Relaxed structures: F-43m CdTe(100) on Fm-3m CdO(100)

2 cells of CdTe(100) on 4 of CdO(100), with [001] along [011]; the film is strained by +2.0% and +2.0% in the plane and −2.7% along its normal. The learned potential PET-MAD placed the film on the substrate, for up to three pairs of terminations. DFT then relaxed up to 6 Å on each side of the interface, with the rest of the substrate held and the rest of the film rigid, and the same atoms of each slab alone.

The interface (54 Cd, 40 O and 14 Te atoms), relaxed in r2SCAN+rVV10:
108
Lattice="6.6548 0 0 0 6.6548 0 0 0 57.6" pbc="T T F"
Cd 1.665 1.662 7.165
Cd 4.992 1.662 7.165
O 0 3.326 7.158
O 3.327 3.326 7.158
Cd 1.665 4.989 7.165
Cd 4.992 4.989 7.165
O 0 6.654 7.158
O 3.327 6.654 7.158
O 1.66 1.662 9.501
O 4.987 1.662 9.501
Cd 3.325 3.325 9.489
Cd 6.652 3.325 9.489
O 1.66 4.989 9.501
O 4.987 4.989 9.501
Cd 3.325 6.653 9.489
Cd 6.652 6.653 9.489
O 0 0 11.829
O 3.327 0 11.829
Cd 1.664 1.664 11.829
Cd 4.991 1.664 11.829
O 0 3.327 11.829
O 3.327 3.327 11.829
Cd 1.664 4.991 11.829
Cd 4.991 4.991 11.829
Cd 0 0 14.182
Cd 3.327 0 14.182
O 1.664 1.664 14.182
O 4.991 1.664 14.182
Cd 0 3.327 14.182
Cd 3.327 3.327 14.182
O 1.664 4.991 14.182
O 4.991 4.991 14.182
O 0 0 16.535
O 3.327 0 16.535
Cd 1.664 1.664 16.535
Cd 4.991 1.664 16.535
O 0 3.327 16.535
O 3.327 3.327 16.535
Cd 1.664 4.991 16.535
Cd 4.991 4.991 16.535
Cd 0 0 18.888
Cd 3.327 0 18.888
O 1.664 1.664 18.888
O 4.991 1.664 18.888
Cd 0 3.327 18.888
Cd 3.327 3.327 18.888
O 1.664 4.991 18.888
O 4.991 4.991 18.888
O 0 0 21.241
O 3.327 0 21.241
Cd 1.664 1.664 21.241
Cd 4.991 1.664 21.241
O 0 3.327 21.241
O 3.327 3.327 21.241
Cd 1.664 4.991 21.241
Cd 4.991 4.991 21.241
Cd 0 0 23.593
Cd 3.327 0 23.593
O 1.664 1.664 23.593
O 4.991 1.664 23.593
Cd 0 3.327 23.593
Cd 3.327 3.327 23.593
O 1.664 4.991 23.593
O 4.991 4.991 23.593
Cd 1.665 1.666 25.894
Cd 4.992 1.663 25.932
O 3.348 3.349 25.927
O 6.634 3.349 25.938
Cd 1.662 4.993 25.932
Cd 4.992 4.992 25.94
O 3.348 6.634 25.938
O 6.637 6.637 25.922
Cd 0.038 0.038 28.232
O 5.027 1.624 28.232
O 1.694 1.694 28.158
Cd 3.297 3.297 28.233
O 1.624 5.027 28.232
Cd 3.292 0.036 28.3
Cd 0.036 3.292 28.3
O 4.942 4.943 28.44
Cd 4.992 4.993 30.685
Te 3.149 0.214 31.362
Te 0.212 3.15 31.361
Cd 5.01 1.681 32.949
Cd 1.68 5.01 32.947
Te 0.009 0.01 34.54
Te 3.352 3.354 34.538
Cd 1.68 1.683 36.115
Cd 5.007 5.01 36.115
Te 3.344 0.019 37.703
Te 0.016 3.346 37.703
Cd 5.007 1.683 39.29
Cd 1.68 5.01 39.29
Te 0.016 0.019 40.877
Te 3.344 3.346 40.877
Cd 1.68 1.683 42.464
Cd 5.007 5.01 42.464
Te 3.344 0.019 44.051
Te 0.016 3.346 44.051
Cd 5.007 1.683 45.638
Cd 1.68 5.01 45.638
Te 0.022 0.008 47.219
Te 3.33 3.353 47.221
Cd 1.673 1.683 48.821
Cd 5.002 5.011 48.821
Te 3.544 0.227 50.453
Te 6.47 3.152 50.456
Cd 1.677 5.02 50.452

The strained slab of F-43m CdTe(100) alone (14 Cd and 14 Te atoms), relaxed in r2SCAN+rVV10:
28
Lattice="6.6548 0 0 0 6.6548 0 0 0 33.6" pbc="T T F"
Te 3.143 0.222 7.227
Te 0.213 3.147 7.219
Cd 5.001 5.008 7.226
Cd 5.011 1.685 8.857
Cd 1.678 5.008 8.853
Te 0.01 0.011 10.461
Te 3.355 3.359 10.46
Cd 1.681 1.686 12.04
Cd 5.008 5.014 12.04
Te 3.344 0.022 13.627
Te 0.017 3.35 13.627
Cd 5.008 1.686 15.214
Cd 1.681 5.014 15.214
Te 0.017 0.022 16.801
Te 3.344 3.35 16.801
Cd 1.681 1.686 18.388
Cd 5.008 5.014 18.388
Te 3.344 0.022 19.975
Te 0.017 3.35 19.975
Cd 5.008 1.686 21.562
Cd 1.681 5.014 21.562
Te 0.023 0.012 23.144
Te 3.331 3.357 23.146
Cd 1.674 1.686 24.746
Cd 5.003 5.014 24.745
Te 3.545 0.231 26.378
Te 6.471 3.155 26.381
Cd 1.677 5.023 26.377

The interface (54 Cd, 40 O and 14 Te atoms), relaxed in r2SCAN+rVV10:
108
Lattice="6.6548 0 0 0 6.6548 0 0 0 60.48" pbc="T T F"
Cd 1.665 1.662 6.966
Cd 4.992 1.662 6.966
O 0 3.326 6.958
O 3.327 3.326 6.958
Cd 1.665 4.989 6.966
Cd 4.992 4.989 6.966
O 0 6.654 6.958
O 3.327 6.654 6.958
O 1.66 1.662 9.302
O 4.987 1.662 9.302
Cd 3.325 3.325 9.29
Cd 6.652 3.325 9.29
O 1.66 4.989 9.302
O 4.987 4.989 9.302
Cd 3.325 6.653 9.29
Cd 6.652 6.653 9.29
O 0 0 11.63
O 3.327 0 11.63
Cd 1.664 1.664 11.63
Cd 4.991 1.664 11.63
O 0 3.327 11.63
O 3.327 3.327 11.63
Cd 1.664 4.991 11.63
Cd 4.991 4.991 11.63
Cd 0 0 13.983
Cd 3.327 0 13.983
O 1.664 1.664 13.983
O 4.991 1.664 13.983
Cd 0 3.327 13.983
Cd 3.327 3.327 13.983
O 1.664 4.991 13.983
O 4.991 4.991 13.983
O 0 0 16.336
O 3.327 0 16.336
Cd 1.664 1.664 16.336
Cd 4.991 1.664 16.336
O 0 3.327 16.336
O 3.327 3.327 16.336
Cd 1.664 4.991 16.336
Cd 4.991 4.991 16.336
Cd 0 0 18.689
Cd 3.327 0 18.689
O 1.664 1.664 18.689
O 4.991 1.664 18.689
Cd 0 3.327 18.689
Cd 3.327 3.327 18.689
O 1.664 4.991 18.689
O 4.991 4.991 18.689
O 0 0 21.041
O 3.327 0 21.041
Cd 1.664 1.664 21.041
Cd 4.991 1.664 21.041
O 0 3.327 21.041
O 3.327 3.327 21.041
Cd 1.664 4.991 21.041
Cd 4.991 4.991 21.041
Cd 0 0 23.394
Cd 3.327 0 23.394
O 1.664 1.664 23.394
O 4.991 1.664 23.394
Cd 0 3.327 23.394
Cd 3.327 3.327 23.394
O 1.664 4.991 23.394
O 4.991 4.991 23.394
O 3.332 0.002 25.713
O 6.652 0.003 25.729
Cd 1.662 1.668 25.72
Cd 4.992 1.669 25.732
O 3.329 3.332 25.731
Cd 1.663 4.995 25.73
Cd 4.99 4.996 25.725
O 6.652 3.334 25.76
Cd 3.335 0 28.04
Cd 6.653 0.005 28.041
O 1.699 1.623 28.038
Cd 3.329 3.337 28.041
O 4.986 1.672 28.073
Cd 6.621 3.367 28.095
O 1.673 4.999 28.064
O 4.973 5.023 28.077
Te 1.069 2.438 30.759
Cd 5.915 1.866 32.685
Cd 1.63 4.271 32.664
Te 3.855 3.048 34.133
Te 0.494 6.326 34.155
Cd 2.282 1.266 35.712
Cd 5.567 4.61 35.762
Te 0.59 2.945 37.321
Te 3.917 6.273 37.321
Cd 5.581 1.282 38.908
Cd 2.253 4.609 38.908
Te 3.917 2.945 40.495
Te 0.59 6.273 40.495
Cd 2.253 1.282 42.082
Cd 5.581 4.609 42.082
Te 0.59 2.945 43.669
Te 3.917 6.273 43.669
Cd 5.581 1.282 45.256
Cd 2.253 4.609 45.256
Te 3.917 2.945 46.843
Te 0.59 6.273 46.843
Cd 2.237 1.265 48.421
Cd 5.594 4.629 48.418
Te 0.592 2.956 50.023
Te 3.923 6.278 50.028
Cd 5.148 1.74 51.478
Cd 2.7 4.181 51.488
Te 3.865 2.894 53.536

The strained slab of F-43m CdTe(100) alone (14 Cd and 14 Te atoms), relaxed in r2SCAN+rVV10:
28
Lattice="6.6548 0 0 0 6.6548 0 0 0 36" pbc="T T F"
Te 0.577 2.972 6.546
Cd 6.018 1.739 8.586
Cd 1.813 4.184 8.584
Te 3.913 2.962 10.063
Te 0.586 6.29 10.06
Cd 2.261 1.285 11.66
Cd 5.56 4.645 11.66
Te 0.583 2.964 13.24
Te 3.91 6.292 13.24
Cd 5.574 1.301 14.827
Cd 2.246 4.628 14.827
Te 3.91 2.964 16.414
Te 0.583 6.292 16.414
Cd 2.246 1.301 18.001
Cd 5.574 4.628 18.001
Te 0.583 2.964 19.588
Te 3.91 6.292 19.588
Cd 5.574 1.301 21.175
Cd 2.246 4.628 21.175
Te 3.91 2.964 22.762
Te 0.583 6.292 22.762
Cd 2.23 1.284 24.34
Cd 5.587 4.648 24.337
Te 0.585 2.975 25.942
Te 3.916 6.297 25.947
Cd 5.141 1.759 27.397
Cd 2.693 4.2 27.407
Te 3.858 2.913 29.455
